Relaxed crystal structures

CaSc2Ni (P4/nmm), relaxed in r2SCAN:
{"group": "P4/nmm", "origin": 2, "cell": {"a": 3.32, "c": 16.904}, "sites": [["Ca", "2c", 0.25, 0.25, 0.1024], ["Sc", "2c", 0.25, 0.25, 0.2904], ["Sc", "2c", 0.25, 0.25, 0.5661], ["Ni", "2c", 0.25, 0.25, 0.7805]]}

CaSc2Ni (Pnma), relaxed in r2SCAN:
{"group": "Pnma", "cell": {"a": 6.611, "b": 9.308, "c": 6.125}, "sites": [["Ca", "4c", 0.0264, 0.25, 0.8664], ["Sc", "8d", 0.1687, 0.0683, 0.323], ["Ni", "4c", 0.8938, 0.25, 0.3928]]}

CaSc2Ni (Pmc21), relaxed in r2SCAN:
{"group": "Pmc2_1", "cell": {"a": 4.319, "b": 14.273, "c": 6.476}, "sites": [["Sc", "2b", 0.5, 0.046, 0.4582], ["Ni", "2a", 0, 0.0851, 0.718], ["Sc", "2a", 0, 0.092, 0.1181], ["Sc", "2b", 0.5, 0.1817, 0.8364], ["Ni", "2b", 0.5, 0.1967, 0.2408], ["Sc", "2a", 0, 0.2254, 0.48], ["Ca", "2a", 0, 0.3502, 1.0213], ["Ca", "2b", 0.5, 0.4134, 0.5101]]}

CaSc2Ni (Pmc21), relaxed in r2SCAN:
{"group": "Pmc2_1", "cell": {"a": 4.425, "b": 56.619, "c": 6.361}, "sites": [["Sc", "2a", 0, 0.0111, 0.019], ["Ni", "2b", 0.5, 0.0219, 0.7638], ["Sc", "2b", 0.5, 0.0235, 0.3583], ["Sc", "2a", 0, 0.0465, 0.6473], ["Ni", "2a", 0, 0.0481, 0.2416], ["Sc", "2b", 0.5, 0.059, 0.9865], ["Sc", "2b", 0.5, 0.0811, 0.4864], ["Ni", "2a", 0, 0.092, 0.7414], ["Sc", "2a", 0, 0.0936, 0.1472], ["Sc", "2b", 0.5, 0.1165, 0.8581], ["Ni", "2b", 0.5, 0.1182, 0.2633], ["Sc", "2a", 0, 0.129, 0.5181], ["Sc", "2a", 0, 0.1512, 0.0172], ["Ni", "2b", 0.5, 0.162, 0.7607], ["Sc", "2b", 0.5, 0.1638, 0.3556], ["Sc", "2a", 0, 0.1867, 0.6454], ["Ni", "2a", 0, 0.1885, 0.2391], ["Sc", "2b", 0.5, 0.1989, 0.983], ["Sc", "2b", 0.5, 0.2214, 0.4854], ["Ni", "2a", 0, 0.2317, 0.7431], ["Sc", "2a", 0, 0.2333, 0.1434], ["Sc", "2b", 0.5, 0.2561, 0.8644], ["Ni", "2b", 0.5, 0.2595, 0.2712], ["Sc", "2a", 0, 0.2665, 0.5068], ["Ca", "2a", 0, 0.299, 0.0411], ["Ca", "2b", 0.5, 0.3122, 0.5224], ["Ca", "2a", 0, 0.3662, 0.5211], ["Ca", "2b", 0.5, 0.3588, 0.0236], ["Ca", "2a", 0, 0.415, 0.0229], ["Ca", "2b", 0.5, 0.4203, 0.5225], ["Ca", "2a", 0, 0.4747, 0.522], ["Ca", "2b", 0.5, 0.4704, 0.0221]]}

CaSc2Ni (P4/nmm), relaxed in r2SCAN:
{"group": "P4/nmm", "origin": 2, "cell": {"a": 4.434, "c": 31.191}, "sites": [["Ni", "2a", 0.75, 0.25, 0], ["Sc", "2c", 0.25, 0.25, 0.048], ["Sc", "2c", 0.25, 0.25, 0.949], ["Sc", "4f", 0.75, 0.25, 0.1363], ["Ni", "2c", 0.25, 0.25, 0.1901], ["Ni", "2c", 0.25, 0.25, 0.8152], ["Sc", "4f", 0.75, 0.25, 0.2345], ["Ca", "2c", 0.25, 0.25, 0.3281], ["Ca", "2c", 0.25, 0.25, 0.6028], ["Ca", "2c", 0.25, 0.25, 0.465]]}

Sc2Ni (I4/mmm), relaxed in r2SCAN:
{"group": "I4/mmm", "cell": {"a": 3.156, "c": 11.5}, "sites": [["Ni", "2a", 0, 0, 0], ["Sc", "4e", 0, 0, 0.3669]]}

CaSc2Ni (Cmcm), relaxed in r2SCAN:
{"group": "Cmcm", "cell": {"a": 3.66, "b": 12.282, "c": 8.441}, "sites": [["Ca", "4c", 0, 0.4407, 0.25], ["Sc", "8f", 0, 0.156, 0.0655], ["Ni", "4c", 0, 0.7381, 0.25]]}

CaSc2Ni (P21/m), relaxed in r2SCAN:
{"group": "P2_1/m", "cell": {"a": 6.352, "b": 4.429, "c": 63.722, "beta": 87.52}, "sites": [["Sc", "2e", 0.851, 0.75, 0.0102], ["Ni", "2e", 0.2563, 0.75, 0.0116], ["Sc", "2e", 0.507, 0.25, 0.0213], ["Sc", "2e", -0.0015, 0.25, 0.041], ["Ni", "2e", 0.7394, 0.75, 0.0507], ["Sc", "2e", 0.333, 0.75, 0.0521], ["Sc", "2e", 0.6132, 0.25, 0.0725], ["Ni", "2e", 0.2067, 0.25, 0.0739], ["Sc", "2e", 0.9476, 0.75, 0.0836], ["Sc", "2e", 0.4389, 0.75, 0.1033], ["Ni", "2e", 0.6894, 0.25, 0.113], ["Sc", "2e", 0.0949, 0.25, 0.1144], ["Sc", "2e", 0.7968, 0.75, 0.1348], ["Ni", "2e", 0.2017, 0.75, 0.1363], ["Sc", "2e", 0.452, 0.25, 0.146], ["Sc", "2e", -0.0575, 0.25, 0.1657], ["Ni", "2e", 0.6822, 0.75, 0.1753], ["Sc", "2e", 0.2761, 0.75, 0.1769], ["Sc", "2e", 0.5572, 0.25, 0.1972], ["Ni", "2e", 0.1499, 0.25, 0.1988], ["Sc", "2e", 0.89, 0.75, 0.2082], ["Sc", "2e", 0.3837, 0.75, 0.2281], ["Ni", "2e", 0.6369, 0.25, 0.2373], ["Sc", "2e", 0.037, 0.25, 0.2387], ["Sc", "2e", 0.7494, 0.75, 0.2591], ["Ni", "2e", 0.1545, 0.75, 0.2619], ["Sc", "2e", 0.387, 0.25, 0.2683], ["Ca", "2e", -0.0913, 0.25, 0.2973], ["Ca", "2e", 0.3852, 0.75, 0.3088], ["Ca", "2e", 0.3645, 0.25, 0.3566], ["Ca", "2e", 0.8701, 0.75, 0.3506], ["Ca", "2e", 0.8441, 0.25, 0.4006], ["Ca", "2e", 0.3411, 0.75, 0.4044], ["Ca", "2e", 0.311, 0.25, 0.4526], ["Ca", "2e", 0.8147, 0.75, 0.45], ["Ca", "2e", 0.7524, 0.25, 0.4989]]}

CaSc2Ni (Pmc21), relaxed in r2SCAN:
{"group": "Pmc2_1", "cell": {"a": 4.372, "b": 28.534, "c": 6.409}, "sites": [["Ca", "2a", 0, 0.0449, 0], ["Ca", "2a", 0, 0.1846, 0.4817], ["Ca", "2b", 0.5, 0.0666, 0.4982], ["Ca", "2b", 0.5, 0.1555, 0.998], ["Sc", "2a", 0, 0.248, 0.0196], ["Sc", "2a", 0, 0.3143, 0.3824], ["Sc", "2a", 0, 0.4075, 0.8796], ["Sc", "2a", 0, 0.4776, 0.5101], ["Sc", "2b", 0.5, 0.2692, 0.6629], ["Sc", "2b", 0.5, 0.338, 0.0398], ["Sc", "2b", 0.5, 0.3831, 0.5425], ["Sc", "2b", 0.5, 0.4524, 0.1702], ["Ni", "2a", 0, 0.3175, 0.7825], ["Ni", "2a", 0, 0.4033, 0.2853], ["Ni", "2b", 0.5, 0.2622, 0.2568], ["Ni", "2b", 0.5, 0.4569, 0.767]]}
